Relaxed structures: amorphous SiO2/HfO2 with an oxide layer of 50% Ba and 50% Sn

Each slab has the added oxide between SiO2 below and HfO2 above. Learned potentials melted, quenched and relaxed it. DFT then relaxed only its middle, for up to 12 steps.

A slab (Ba4Hf24O108Si24Sn4), relaxed in r2SCAN:
164
Lattice="10.5 0 0 0 10.5 0 0 0 30" pbc="T T F"
O 2.996 5.014 5.292
O 5.246 6.572 5.633
O 5.366 3.873 5.693
Si 4.455 5.193 5.995
O 7.318 8.254 6.227
O 0.257 4.085 6.256
O 7.016 1.911 6.432
Si 1.819 4.564 6.359
O 10.146 8.079 6.581
Si 5.887 7.631 6.718
O 3.101 0.407 6.813
O 2.465 3.141 6.881
Si 5.922 2.995 6.953
O 1.563 6.036 7.023
O 4.772 8.794 6.97
Si 8.675 8.676 7.065
O 8.685 10.321 7.114
O 2.119 8.527 7.399
Si 8.118 1.306 7.466
Si 0.922 7.451 7.462
Si 3.418 9.474 7.546
Si 3.167 1.871 7.561
O 9.255 2.443 7.577
O 4.739 2.2 7.709
Si 10.026 3.853 7.71
O 4.248 5.209 7.653
O 6.521 4.073 8.044
O 9.201 5.213 8.11
O 6.17 6.789 8.091
O 8.483 7.932 8.491
Si 5.619 5.339 8.563
O 7.323 1.287 8.88
O 0.644 3.569 8.864
O 2.486 1.594 9.017
Si 9.276 6.598 9.009
O 0.328 7.123 8.956
O 3.622 9.763 9.149
Si 2.949 0.453 10.045
O 5.602 5.083 10.128
Si 8.095 1.691 10.285
O 8.994 3.079 10.343
Si 0.13 3.369 10.428
O 8.742 6.273 10.516
O 9.252 0.536 10.558
O 1.528 10.318 10.611
O 4.042 1.198 10.98
O 3.271 5.905 10.979
Sn 2.253 7.639 11.023
O 0.681 4.645 11.246
Si 0.222 0.566 11.29
O 6.817 1.816 11.275
O 0.718 2.109 11.265
Si 4.836 5.836 11.348
O 5.444 7.338 11.359
O 5.872 9.903 11.372
Si 5.494 0.95 11.677
O 3.47 8.903 12.02
Si 8.675 6.632 12.131
Si 5.081 8.698 12.142
O 9.215 8.153 12.177
O 1.341 6.911 12.638
O 5.159 5.047 12.737
Si 0.696 5.413 12.686
O 0.081 10.389 12.738
O 9.62 5.619 12.98
O 7.312 6.486 12.995
O 5.262 1.165 13.272
Si 9.565 9.215 13.367
O 5.528 8.76 13.681
O 8.228 10.025 13.744
Si 6.371 5.408 13.823
O 1.441 4.709 13.939
O 7.196 4.049 14.137
Sn 6.418 10.456 14.364
O 10.294 8.615 14.634
O 10.072 3.118 14.929
Ba 4.573 3.126 15.238
O 5.681 5.86 15.17
Si 0.972 3.876 15.323
O 7.132 1.643 15.387
O 2.085 2.776 15.62
Ba 1.7 7.337 15.627
Sn 8.28 3.4 15.711
Ba 0.239 0.617 15.918
O 5.992 9.866 16.176
Ba 7.356 7.502 16.304
O 0.766 5.055 16.45
O 8.573 5.094 16.756
O 8.64 9.763 16.973
Hf 7.108 0.672 17.326
O 8.732 2.138 17.263
O 0.844 8.968 17.35
O 5.477 2.208 17.503
Hf 10.035 5.191 18.216
O 0.318 7.15 18.508
O 0.529 3.509 18.646
Hf 9.768 9.113 18.609
O 0.355 0.575 18.756
O 8.321 7.613 18.821
O 5.79 10.426 18.819
O 3.157 3.947 18.944
O 3.019 7.361 18.913
O 3.25 0.404 19.087
O 8.269 0.466 19.116
Hf 4.383 2.202 19.16
O 8.622 3.992 19.232
O 5.521 7.225 19.193
Hf 9.563 2.11 19.297
O 5.621 4.404 19.429
Sn 4.168 5.708 19.354
Hf 4.348 9.079 19.498
O 0.494 5.531 20.294
Hf 1.643 0.391 20.409
Hf 1.645 3.787 20.435
Hf 1.5 7.321 20.386
O 0.506 9.077 20.367
O 5.82 2.067 20.502
Hf 7.182 7.531 20.456
Hf 6.915 0.293 20.584
Hf 7.148 3.844 20.55
O 0.488 2.115 20.797
O 3.004 2.186 20.926
O 5.699 9.091 20.927
O 8.277 2.11 21.007
O 3.021 5.664 20.99
O 7.82 5.705 21.033
O 2.958 9.112 20.96
O 8.257 9.173 21.007
O 1.772 0.406 22.647
O 7.023 0.406 22.636
O 1.773 3.884 22.645
O 7.024 3.883 22.637
O 1.786 7.394 22.642
O 7.037 7.394 22.633
O 4.301 0.396 22.842
O 9.553 0.396 22.843
O 4.302 3.89 22.842
O 9.554 3.89 22.843
O 4.312 7.394 22.83
O 9.564 7.393 22.833
Hf 3.185 2.143 23.133
Hf 8.437 2.142 23.126
Hf 3.197 5.642 23.124
Hf 8.45 5.641 23.119
Hf 3.197 9.144 23.126
Hf 8.449 9.143 23.118
Hf 0.527 0.394 24.234
Hf 5.78 0.395 24.225
Hf 0.528 3.889 24.233
Hf 5.78 3.889 24.226
Hf 0.535 7.392 24.227
Hf 5.787 7.393 24.218
O 1.823 2.145 24.614
O 7.074 2.144 24.605
O 1.831 5.642 24.597
O 4.641 5.647 24.646
O 7.081 5.641 24.588
O 1.831 9.145 24.598
O 4.643 9.141 24.648
O 7.082 9.146 24.587
O 9.889 9.139 24.649
O 4.632 2.144 24.654
O 9.879 2.142 24.656
O 9.89 5.646 24.65

A slab (Ba4Hf24O108Si24Sn4), relaxed in r2SCAN:
164
Lattice="10.5 0 0 0 10.5 0 0 0 30" pbc="T T F"
O 10.183 8.895 5.471
O 0.717 1.18 5.694
O 9.416 6.224 5.742
O 10.373 3.712 5.82
O 7.665 4.291 6.092
O 4.187 0.811 6.189
O 5.076 3.48 6.234
Si 9.2 7.764 6.237
Si 0.645 10.102 6.166
O 7.568 8.087 6.291
O 2.205 9.547 6.322
O 2.51 2.918 6.371
Si 9.216 4.729 6.396
Si 0.905 2.618 6.497
O 4.89 8.663 6.644
Si 3.995 2.358 6.763
Si 6.223 4.49 6.84
O 5.842 6.102 6.801
Si 3.746 9.859 6.862
Si 6.169 7.696 7.1
O 10.27 10.38 7.5
O 9.73 7.758 7.772
O 9.373 4.705 8.026
O 0.59 2.769 8.117
O 4.166 2.169 8.383
O 6.368 3.982 8.367
Si 9.988 9.17 8.513
O 3.679 10.112 8.483
O 6.127 0.39 8.665
O 6.428 7.874 8.723
Si 10.389 3.931 9.039
Si 4.596 0.791 9.146
O 0.977 9.071 9.133
O 8.571 9.499 9.19
O 0.811 5.119 9.584
Si 7.45 0.121 9.655
O 8.125 1.56 9.876
Si 6.167 4.256 9.924
O 5.769 5.788 9.98
Si 6.376 7.233 10.206
O 9.97 3.198 10.398
O 2.231 6.932 10.412
Si 1.767 8.472 10.413
O 4.202 0.893 10.721
O 7.565 4.031 10.688
O 5.062 3.451 10.756
Si 8.522 2.753 10.895
Si 1.647 5.501 10.897
O 7.866 7.287 10.909
O 3.152 9.145 10.871
O 6.917 10.203 11.131
O 2.642 4.278 11.178
O 5.397 7.718 11.437
O 0.645 8.867 11.517
Si 3.672 10.314 11.837
Si 4.025 3.907 11.95
O 0.867 5.797 12.3
O 8.509 2.437 12.451
Si 7.909 7.334 12.536
O 4.484 5.372 12.551
Si 6.56 10.059 12.708
Si 5.235 6.768 12.796
O 4.934 10.121 12.839
O 2.354 10.453 12.873
Si 1 9.472 12.972
O 6.826 6.239 13.095
O 4.048 2.894 13.156
O 9.319 7.086 13.225
O 7.318 8.7 13.173
Si 0.357 6.696 13.532
O 10.181 10.176 13.497
O 7.173 0.602 13.792
O 1.281 8.057 13.771
Sn 9.187 1.305 13.902
O 4.719 7.502 14.08
O 0.267 2.385 14.449
Ba 6.489 3.838 14.547
O 0.429 5.925 14.944
Ba 3.168 1.588 15.212
O 8.481 1.844 15.705
Ba 2.991 6.78 15.763
O 5.544 2.095 15.899
Ba 6.625 7.441 16.059
Sn 6.723 0.601 16.161
Sn 10.491 2.28 16.42
O 4.967 5.141 16.407
O 1.023 0.563 16.534
O 8.028 9.646 16.487
O 5.1 9.843 16.481
O 8.499 5.234 16.564
Sn 10.031 6.533 16.677
O 0.881 8.035 16.729
O 1.433 3.625 16.887
Hf 1.342 9.608 17.936
O 9.114 7.705 18.046
O 9.558 2.753 18.112
O 3.206 8.454 18.085
O 2.998 0.464 18.324
O 6.716 0.611 18.3
Hf 4.918 4.745 18.308
O 3.039 5.837 18.313
O 10.352 5.501 18.425
O 6.648 5.897 18.43
O 6.421 8.528 18.441
Hf 4.731 9.754 18.489
O 6.425 3.37 18.646
Hf 8.235 4.448 18.638
Hf 8.242 9.546 18.574
O 10.057 10.476 18.604
Hf 1.644 4.391 18.717
O 3.528 3.331 18.977
O 1.137 8.232 19.631
Hf 2.99 7.219 19.844
Hf 2.898 1.65 19.925
Hf 10.016 1.624 19.881
Hf 6.732 1.817 19.926
O 1.162 2.879 19.907
Hf 9.994 7.053 19.915
Hf 6.471 7.202 19.97
O 4.833 0.76 20.238
O 8.397 2.983 20.192
O 4.679 8.367 20.168
O 8.233 0.441 20.345
O 8.379 5.657 20.305
O 4.8 5.77 20.283
O 8.311 8.262 20.259
O 1.297 0.459 20.422
O 1.378 5.755 20.402
O 3.047 1.64 22.024
O 6.546 1.637 22.024
O 10.053 1.642 22.026
O 3.046 6.889 22.022
O 6.55 6.886 22.02
O 10.057 6.892 22.023
O 3.044 4.362 22.221
O 6.546 4.36 22.217
O 10.047 4.362 22.217
O 3.048 9.612 22.223
O 6.547 9.61 22.218
O 10.049 9.612 22.222
Hf 1.298 0.228 22.51
Hf 4.796 0.226 22.509
Hf 8.296 0.224 22.509
Hf 1.296 5.479 22.506
Hf 4.794 5.474 22.502
Hf 8.296 5.474 22.505
Hf 3.043 2.889 23.609
Hf 6.544 2.888 23.609
Hf 10.047 2.891 23.609
Hf 3.047 8.138 23.609
Hf 6.547 8.136 23.607
Hf 10.05 8.14 23.611
O 1.297 1.598 23.982
O 4.795 1.593 23.982
O 8.293 1.593 23.98
O 1.293 4.04 24.036
O 4.795 4.034 24.03
O 8.295 4.035 24.032
O 1.297 6.846 23.983
O 4.798 6.841 23.976
O 8.298 6.843 23.976
O 1.299 9.288 24.039
O 4.799 9.283 24.034
O 8.295 9.284 24.035

A slab (Ba4Hf24O108Si24Sn4), relaxed in r2SCAN:
164
Lattice="10.5 0 0 0 10.5 0 0 0 30" pbc="T T F"
O 1.71 0.561 5.457
O 2.025 3.406 5.585
O 2.77 6.049 5.847
O 9.518 6.581 5.837
O 8.828 3.955 5.896
O 10.242 9.147 5.931
O 4.935 7.755 5.96
O 2.35 8.626 5.965
Si 1.447 2 6.178
O 10.325 1.927 6.301
Si 1.227 9.735 6.3
O 7.623 1.511 6.406
Si 3.375 7.465 6.415
O 7.717 8.217 6.512
Si 2.111 4.739 6.561
Si 9.323 7.994 6.619
Si 8.882 2.516 6.673
Si 9.522 5.212 6.68
Si 6.15 8.318 6.932
O 5.924 9.937 7.024
O 0.576 4.932 7.059
Si 6.875 0.625 7.572
O 2.175 1.933 7.635
O 3.033 4.495 7.856
O 1.116 10.161 7.89
O 8.635 5.38 8.047
O 3.365 7.484 8.041
O 9.944 7.774 8.125
O 8.842 2.826 8.271
O 5.944 7.46 8.312
O 8.086 10.448 8.417
O 5.98 1.523 8.564
Si 1.67 0.915 8.788
Si 8.258 4.146 9.022
Si 4.543 7.228 9.13
O 6.67 3.954 9.246
O 0.156 1.181 9.427
Si 3.414 4.361 9.41
Si 9.236 0.37 9.594
Si 5.823 2.655 9.708
O 4.282 3.045 9.715
O 4.263 5.697 9.738
O 2.806 0.589 9.82
Si 9.997 7.954 9.77
O 9.272 9.368 10.18
O 1.023 8.294 10.361
O 2.223 4.121 10.515
O 4.666 8.066 10.463
O 8.772 3.898 10.57
O 9.259 6.833 10.598
O 8.477 1.183 10.774
O 6.449 2.574 11.205
Si 3.508 0.443 11.286
O 5.059 0.396 11.284
Si 8.057 2.622 11.364
Ba 6.727 9.116 11.555
Si 1.282 9.045 11.803
Si 2.147 3.329 11.969
O 2.833 9.599 11.983
O 0.418 10.389 12.043
O 2.867 1.789 12.109
O 0.629 2.877 12.278
Ba 3.844 6.66 12.556
Ba 9.718 5.583 12.697
O 8.394 2.866 12.882
O 1.116 7.847 12.913
O 2.662 4.337 13.112
Sn 1.026 1.205 13.426
O 5.9 7.557 13.748
Si 8.851 2.562 14.406
O 9.751 1.218 14.458
O 7.398 5.468 14.458
O 9.834 3.861 14.671
O 1.18 10.065 14.689
O 4.767 3.753 14.941
O 2.647 6.591 14.927
Sn 1.461 8.12 14.939
O 1.864 2.247 14.996
Si 6.671 6.868 14.978
O 7.542 2.497 15.317
Hf 2.851 4.108 15.277
O 7.693 8.014 15.563
O 10.234 7.58 15.666
Sn 6.519 4.129 15.796
Si 10.181 4.022 16.278
O 5.85 6.176 16.269
Hf 0.394 0.704 16.421
O 1.123 4.702 16.53
Si 9.006 8.25 16.51
O 9.256 9.882 16.729
O 10.171 2.533 16.812
O 8.899 4.833 16.839
O 1.986 10.226 17.02
O 3.523 4.596 17.119
Ba 5.339 0.297 17.523
O 6.261 3.737 17.791
O 8.741 7.613 17.969
Hf 5.152 5.487 18.226
O 7.622 1.285 18.379
O 3.546 6.8 18.42
O 3.332 1.55 18.528
Hf 2.124 5.29 18.541
O 0.183 1.045 18.637
Hf 8.915 5.571 18.693
O 0.331 6.211 18.671
O 0.296 9.142 18.704
O 6.974 6.049 18.965
O 6.98 9.339 18.979
Hf 8.918 10.198 18.954
Hf 2.058 10.383 19.04
O 3.901 9.473 19.096
O 1.604 3.687 19.631
O 9.021 3.738 19.644
O 4.112 4.475 19.613
Hf 7.292 2.485 19.78
Sn 0.105 2.465 20.097
Hf 3.561 2.631 20.097
Hf 0.248 7.805 20.143
Hf 7.285 7.787 20.122
Hf 3.567 7.868 20.174
O 5.469 1.837 20.402
O 1.999 6.464 20.545
O 9.004 8.993 20.523
O 8.899 1.29 20.577
O 8.977 6.506 20.588
O 5.398 7.058 20.608
O 1.888 9.012 20.583
O 1.861 1.347 20.652
O 0.164 2.543 22.257
O 3.67 2.539 22.263
O 7.17 2.546 22.268
O 0.169 7.789 22.253
O 3.679 7.787 22.259
O 7.185 7.794 22.262
O 0.172 0.015 22.447
O 3.677 0.012 22.451
O 7.175 0.016 22.458
O 0.174 5.261 22.455
O 3.675 5.26 22.459
O 7.174 5.267 22.465
Hf 1.923 1.127 22.736
Hf 5.425 1.13 22.749
Hf 8.923 1.134 22.742
Hf 1.924 6.373 22.74
Hf 5.425 6.378 22.748
Hf 8.927 6.382 22.744
Hf 0.171 3.79 23.847
Hf 0.175 9.043 23.837
Hf 3.677 9.041 23.841
Hf 7.18 9.044 23.847
Hf 3.671 3.789 23.851
Hf 7.172 3.796 23.855
O 1.916 2.493 24.212
O 5.418 2.496 24.225
O 8.923 2.501 24.221
O 1.925 7.746 24.207
O 5.43 7.747 24.217
O 8.935 7.75 24.219
O 1.922 4.937 24.274
O 5.419 4.939 24.279
O 8.924 4.944 24.276
O 1.926 10.187 24.262
O 5.425 10.187 24.271
O 8.928 10.194 24.269

A slab (Ba4Hf24O108Si24Sn4), relaxed in r2SCAN:
164
Lattice="10.5 0 0 0 10.5 0 0 0 30" pbc="T T F"
O 8.546 9.016 5.383
O 9.991 1.163 5.581
O 8.214 6.169 5.613
O 1.482 3.083 6.009
O 9.409 3.753 6.026
Si 7.879 7.685 6.147
Si 9.007 10.452 6.135
O 6.736 4.058 6.209
O 2.165 5.665 6.293
O 6.249 7.796 6.302
O 7.59 0.715 6.352
Si 10.462 2.546 6.37
Si 8.198 4.75 6.456
O 4.088 3.887 6.63
O 3.49 7.952 6.596
Si 2.477 4.132 6.777
O 5.176 10.099 6.818
Si 4.969 8.501 7.04
Si 2.273 7.023 7.191
O 0.841 7.789 7.24
Si 5.566 3.624 7.258
Si 6.334 0.602 7.37
O 9.816 9.944 7.46
O 5.664 2.043 7.57
O 8.616 7.689 7.585
O 10.492 2.224 7.952
Si 10.016 8.405 7.961
O 8.33 4.993 8.073
O 2.137 4.033 8.362
O 4.992 8.235 8.629
O 6.987 0.029 8.735
O 5.89 4.426 8.657
O 2.608 6.528 8.716
Si 7.31 4.896 9.337
O 2.012 1.222 9.376
Si 0.471 1.722 9.41
Si 2.291 5.155 9.528
O 10.167 8.361 9.555
O 10.152 0.468 9.987
O 6.543 6.085 10.194
Si 4.604 8.546 10.155
O 3.294 9.545 10.245
O 4.338 1.55 10.4
O 8.604 4.491 10.374
O 0.901 5.281 10.424
Si 6.955 10.401 10.383
Si 3.005 0.639 10.516
O 0.194 2.859 10.514
O 3.584 4.897 10.467
Si 9.851 9.531 10.629
O 5.911 3.828 10.87
Si 5.135 5.521 10.909
O 4.408 7.169 10.946
O 5.765 9.429 10.854
Si 10.111 4.304 10.953
O 8.271 9.658 10.968
O 6.744 1.323 11.191
Si 5.446 2.355 11.277
O 0.262 9.131 11.899
O 2.37 0.832 12.003
O 5.062 5.427 12.549
O 10.057 4.411 12.569
O 4.789 2.598 12.765
Ba 2.509 6.625 12.771
Sn 1.208 10.302 13.162
Si 4.903 4.092 13.495
Si 10.312 4.917 14.135
O 0.372 6.411 14.08
O 2.466 9.015 14.082
O 6.325 3.898 14.227
O 3.497 4.557 14.176
O 10.389 0.2 14.452
O 0.831 3.83 14.831
Ba 6.765 0.579 14.949
O 8.951 4.91 15.059
O 4.1 0.068 15.494
Si 3.168 9.198 15.566
O 4.122 7.85 15.747
Sn 7.193 4.518 15.833
Sn 2.571 4.127 15.908
Ba 10.094 8.091 15.894
O 4.457 3.206 16.132
O 6.501 6.348 16.18
Ba 10.028 1.83 16.335
O 7.451 2.743 16.59
Si 5.483 7.585 16.641
O 6.202 9.012 16.631
O 8.466 10.084 16.595
O 2.03 5.821 16.713
O 2.033 9.435 16.676
O 2.098 2.354 16.846
Sn 4.017 1.484 16.908
O 5.785 1.042 17.936
O 5.322 7.175 18.206
Hf 7.359 9.742 18.209
O 8.319 4.503 18.447
O 0.421 7.875 18.365
O 0.548 4.171 18.502
O 5.837 4.378 18.514
O 8.115 7.788 18.491
O 0.625 0.82 18.568
O 3.205 0.755 18.59
O 3.07 4.236 18.629
O 8.331 1.031 18.666
Hf 7.066 2.685 18.736
Hf 1.792 6.014 18.723
O 2.919 7.8 18.698
Hf 1.748 9.481 18.8
Hf 1.745 2.587 19.011
Hf 6.993 6.052 18.956
O 5.613 9.484 19.718
Hf 9.679 4.34 20.038
Hf 4.391 7.782 20.041
Hf 9.623 7.842 20.007
Hf 4.579 0.676 20.101
Hf 9.72 0.773 20.117
Hf 4.456 4.305 20.069
O 5.575 2.452 20.151
O 0.295 6.093 20.173
O 0.359 9.51 20.313
O 0.282 2.562 20.422
O 5.62 6.102 20.429
O 8.344 9.593 20.396
O 8.24 2.755 20.483
O 3.076 6.01 20.473
O 8.304 6.094 20.527
O 3.111 9.593 20.512
O 3.078 2.534 20.552
O 4.214 0.819 22.17
O 9.466 0.822 22.179
O 4.212 4.323 22.172
O 9.463 4.325 22.179
O 4.214 7.822 22.17
O 9.465 7.821 22.177
O 1.686 0.827 22.369
O 6.938 0.829 22.369
O 1.684 4.326 22.367
O 6.937 4.328 22.37
O 1.687 7.825 22.369
O 6.939 7.828 22.371
Hf 2.8 2.577 22.654
Hf 8.052 2.577 22.661
Hf 2.801 6.076 22.655
Hf 8.053 6.077 22.663
Hf 2.802 9.576 22.655
Hf 8.054 9.577 22.662
Hf 0.218 0.826 23.762
Hf 5.465 0.825 23.755
Hf 0.218 4.326 23.761
Hf 5.465 4.326 23.756
Hf 0.217 7.825 23.761
Hf 5.465 7.826 23.756
O 4.17 2.574 24.125
O 9.422 2.578 24.134
O 4.172 6.077 24.126
O 9.423 6.078 24.137
O 4.172 9.574 24.128
O 9.424 9.573 24.136
O 1.363 2.577 24.183
O 6.611 2.576 24.183
O 1.365 6.075 24.181
O 6.612 6.076 24.184
O 1.364 9.577 24.181
O 6.612 9.579 24.183

A slab (Ba4Hf24O108Si24Sn4), relaxed in r2SCAN:
164
Lattice="10.5 0 0 0 10.5 0 0 0 30" pbc="T T F"
O 1.194 2.421 5.442
O 9.444 0.815 5.801
O 1.853 4.984 5.825
O 3.773 2.955 5.867
O 1.628 7.661 5.92
O 3.962 6.274 6.146
O 5.391 8.342 6.076
O 7.312 9.922 6.101
O 5.031 0.62 6.216
Si 2.246 3.444 6.16
O 1.341 10.381 6.221
Si 0.433 1.247 6.264
O 9.752 8.802 6.39
Si 2.404 6.354 6.515
O 6.418 5.698 6.647
Si 0.856 8.887 6.658
Si 5.823 9.786 6.689
Si 8.786 10.09 6.653
Si 4.861 2.137 6.774
O 6.269 3.005 6.786
Si 5.295 6.881 6.79
Si 6.443 4.4 7.639
O 0.125 1.775 7.767
O 2.088 3.343 7.759
O 2.34 6.485 8.144
O 4.353 1.982 8.325
O 1.108 8.76 8.256
O 5.719 9.681 8.318
O 8.699 10.322 8.269
O 5.27 7.155 8.391
O 5.158 4.375 8.635
Si 0.986 2.712 8.747
O 7.704 4.504 8.67
Si 1.553 7.498 9.157
Si 5.941 8.342 9.247
Si 4.538 3.123 9.431
O 0.121 3.906 9.394
O 7.53 8.344 9.627
Si 8.359 9.769 9.754
O 1.557 1.748 9.889
O 0.386 6.626 9.863
O 2.806 7.935 10.037
O 3.242 3.795 10.1
Si 7.763 4.417 10.339
O 7.356 0.385 10.374
Si 0.144 5.138 10.449
O 5.422 2.381 10.57
O 5.026 8.722 10.551
O 9.649 9.579 10.721
O 7.89 2.885 10.938
O 9.093 5.14 10.969
O 3.234 0.162 11.133
Si 6.778 1.678 11.101
O 6.439 5.043 11.062
Si 3.394 8.98 11.132
Si 2.054 1.262 11.331
Si 2.769 4.065 11.611
O 1.308 4.811 11.568
O 1.605 8.872 11.831
Si 0.188 9.613 12.002
O 0.763 0.709 12.165
O 2.57 2.556 12.231
O 3.939 4.938 12.325
Si 5.581 5.231 12.454
O 6.575 1.311 12.656
O 3.872 8.644 12.694
O 5.793 6.802 12.813
O 10.098 9.21 13.424
Si 5.185 8.127 13.466
O 6.388 9.232 13.615
O 6.087 4.369 13.688
Si 6.519 0.354 14.007
Ba 8.284 3.231 14.015
Ba 2.276 9.905 14.318
O 5.071 0.73 14.723
O 7.854 0.648 14.818
O 4.564 7.808 14.947
O 9.357 5.365 15.166
Ba 8.81 8.169 15.255
Ba 4.726 4.811 15.916
O 0.729 10.219 16.42
O 6.129 2.748 16.532
O 1.071 2.927 16.627
Sn 5.118 1.021 16.724
O 8.952 2.897 16.685
Sn 10.342 4.689 16.677
O 3.604 9.989 16.747
O 1.273 6.125 16.769
O 6.335 6.745 16.811
Hf 5.028 8.288 16.841
Sn 10.244 1.356 16.86
O 6.321 9.828 16.871
O 3.7 1.742 18.099
Hf 7.4 3.085 18.145
O 3.416 7.829 18.082
O 8.879 0.684 18.212
O 8.583 4.963 18.151
Hf 2.094 9.806 18.166
O 3.226 4.652 18.399
O 8.456 8.186 18.409
O 0.982 1.119 18.614
O 6.24 1.233 18.626
O 0.602 4.505 18.646
O 6.065 4.623 18.555
O 0.9 8.231 18.597
Sn 1.937 6.365 18.656
Hf 7.165 6.462 18.747
Hf 2.04 2.957 18.82
O 5.906 8.242 18.804
Hf 7.269 9.886 18.9
O 3.407 9.973 19.733
O 8.657 2.854 19.798
Hf 4.685 1.3 20.04
Hf 4.596 4.638 20.042
Hf 9.853 8.178 20.018
Hf 9.918 1.06 20.088
Hf 9.679 4.663 20.079
Hf 4.397 8.166 20.118
O 3.32 6.439 20.229
O 3.339 2.903 20.341
O 8.599 6.413 20.27
O 0.616 6.389 20.408
O 8.61 9.909 20.391
O 0.642 2.854 20.51
O 5.848 2.949 20.536
O 5.857 6.375 20.462
O 0.616 9.907 20.527
O 5.866 10.012 20.526
O 4.72 1.168 22.163
O 9.97 1.169 22.162
O 4.718 4.671 22.162
O 9.968 4.671 22.161
O 4.718 8.168 22.161
O 9.969 8.171 22.16
O 1.998 1.162 22.358
O 7.247 1.163 22.359
O 1.997 4.661 22.357
O 7.247 4.661 22.36
O 1.997 8.162 22.358
O 7.247 8.162 22.357
Hf 0.884 2.912 22.646
Hf 6.134 2.913 22.647
Hf 0.885 6.412 22.644
Hf 6.134 6.412 22.646
Hf 0.884 9.912 22.646
Hf 6.134 9.911 22.645
Hf 3.47 1.161 23.748
Hf 8.721 1.163 23.747
Hf 3.469 4.661 23.747
Hf 8.721 4.662 23.746
Hf 3.47 8.16 23.746
Hf 8.72 8.162 23.746
O 4.765 2.916 24.119
O 10.016 2.917 24.116
O 4.765 6.416 24.119
O 10.016 6.417 24.117
O 4.766 9.914 24.118
O 10.016 9.917 24.119
O 2.324 2.911 24.172
O 7.575 2.912 24.174
O 2.325 6.41 24.17
O 7.575 6.412 24.171
O 2.325 9.911 24.172
O 7.575 9.912 24.17

A slab (Ba4Hf24O108Si24Sn4), relaxed in r2SCAN:
164
Lattice="10.5 0 0 0 10.5 0 0 0 30" pbc="T T F"
O 4.05 3.231 5.443
O 6.595 4.036 5.516
O 1.349 4.02 5.696
O 7.47 6.649 5.706
O 6.12 1.372 5.853
O 3.249 5.728 5.926
O 5.039 7.69 5.861
Si 5.555 2.891 6.028
O 9.084 4.483 6.114
O 6.96 9.418 6.063
Si 2.902 4.169 6.176
Si 7.578 5.099 6.28
Si 6.583 7.89 6.342
O 8.576 0.774 6.534
Si 0.034 3.964 6.68
Si 3.808 7.034 6.69
Si 7.029 0.372 6.789
O 2.605 8.134 6.8
O 0.534 10.145 7.032
O 0.008 2.388 7.068
Si 9.966 0.881 7.344
O 5.448 2.96 7.634
Si 1.488 8.949 7.685
O 2.979 3.756 7.767
O 6.995 5.216 7.815
O 0.316 5.029 7.871
O 6.71 7.757 7.967
O 4.504 6.445 8.064
O 0.514 7.755 8.241
O 6.599 0.377 8.413
Si 6.077 6.374 8.534
Si 4.164 3.02 8.591
O 2.411 9.719 8.771
O 9.461 0.794 8.874
Si 0.559 6.25 8.882
O 3.743 1.508 8.999
O 2.005 6.337 9.715
Si 6.575 10.075 9.828
O 10.463 3.135 9.9
O 4.535 3.972 9.948
O 5.34 9.008 9.992
Si 10.092 1.635 10.122
O 10.001 6.072 10.129
O 6.017 6.417 10.141
Si 2.233 10.316 10.244
O 7.85 9.146 10.399
O 1.012 0.854 10.572
Si 5.31 7.672 10.924
O 1.623 8.897 10.936
O 6.516 0.722 10.979
Ba 2.005 3.58 11.015
Si 2.21 7.392 10.977
O 6.844 3.296 11.129
O 3.507 10.488 11.193
O 9.001 1.51 11.335
Si 5.267 3.602 11.375
O 3.778 7.349 11.377
Si 7.462 1.876 11.647
Si 10.1 6.292 11.729
O 4.447 2.301 11.913
Si 7.811 8.517 11.905
O 1.13 6.843 12.083
O 9.037 7.457 12.122
O 6.321 7.898 12.185
Si 3.961 0.862 12.455
O 4.981 4.675 12.56
O 10.084 5.052 12.768
O 8.094 9.582 13.091
O 2.556 1.082 13.261
O 7.245 1.913 13.255
O 4.968 0.028 13.38
O 2.545 4.91 13.395
Ba 0.305 9.393 13.612
Si 4.081 4.653 13.982
Sn 6.798 0.233 14.11
Sn 0.812 5.348 14.366
O 0.351 1.296 14.579
O 4.026 3.15 14.644
Sn 2.3 2.125 14.927
O 4.677 5.708 15.042
O 1.284 7.154 15.039
O 8.483 0.544 15.537
O 1.283 3.743 15.497
Si 9.704 1.635 15.685
O 9.02 3.088 15.72
O 6.235 9.753 15.686
O 9.818 5.523 15.866
O 9.438 8.488 15.914
Ba 4.112 7.981 16.096
O 2.721 1.168 16.566
Ba 6.974 4.784 16.675
Hf 7.959 9.396 16.735
Hf 0.145 7.159 16.841
O 0.045 1.674 17.113
Hf 10.398 3.836 17.167
O 6.882 7.794 17.297
O 1.594 8.408 17.43
O 1.174 5.521 17.652
O 8.828 3.902 18.349
Hf 2.083 1.484 18.382
O 9.302 6.922 18.61
O 8.436 9.734 18.667
O 3.551 3.075 18.787
O 1.082 3.211 18.777
O 3.434 10.27 18.842
O 3.276 6.833 18.927
Hf 2.329 4.82 19.138
Hf 7.385 7.738 19.236
Hf 2.095 8.784 19.277
O 0.869 0.107 19.373
O 6.369 3.592 19.481
O 6.232 6.185 19.508
Sn 8.193 3.252 20.071
O 5.771 8.648 20.072
Hf 9.652 10.083 20.294
O 5.898 1.266 20.414
Hf 4.738 2.949 20.415
Hf 4.615 6.828 20.418
O 0.494 8.353 20.396
O 1.075 5.399 20.499
Hf 10.036 6.524 20.498
Hf 4.661 10.317 20.492
O 8.778 1.454 20.761
O 3.774 4.913 20.78
O 3.333 1.433 20.934
O 8.619 5.011 20.933
O 8.536 8.345 20.902
O 3.351 8.502 20.947
O 4.577 3.195 22.568
O 9.826 3.196 22.563
O 4.574 6.693 22.561
O 9.824 6.695 22.556
O 4.579 10.199 22.567
O 9.828 10.2 22.56
O 2.046 3.196 22.762
O 7.296 3.193 22.76
O 2.043 6.696 22.751
O 7.294 6.695 22.75
O 2.049 10.198 22.761
O 7.296 10.194 22.758
Hf 8.412 1.445 23.045
Hf 3.16 4.948 23.045
Hf 8.41 4.945 23.039
Hf 3.16 8.445 23.043
Hf 8.41 8.445 23.037
Hf 3.163 1.448 23.052
Hf 0.571 6.695 24.143
Hf 5.823 6.693 24.145
Hf 0.574 10.195 24.148
Hf 0.571 3.196 24.151
Hf 5.824 3.194 24.153
Hf 5.825 10.192 24.152
O 4.526 1.448 24.531
O 9.775 1.448 24.523
O 4.525 4.948 24.523
O 9.773 4.951 24.518
O 4.526 8.444 24.518
O 9.775 8.446 24.513
O 1.717 1.446 24.575
O 6.969 1.442 24.571
O 1.716 4.948 24.569
O 6.968 4.946 24.567
O 1.718 8.443 24.568
O 6.97 8.441 24.568
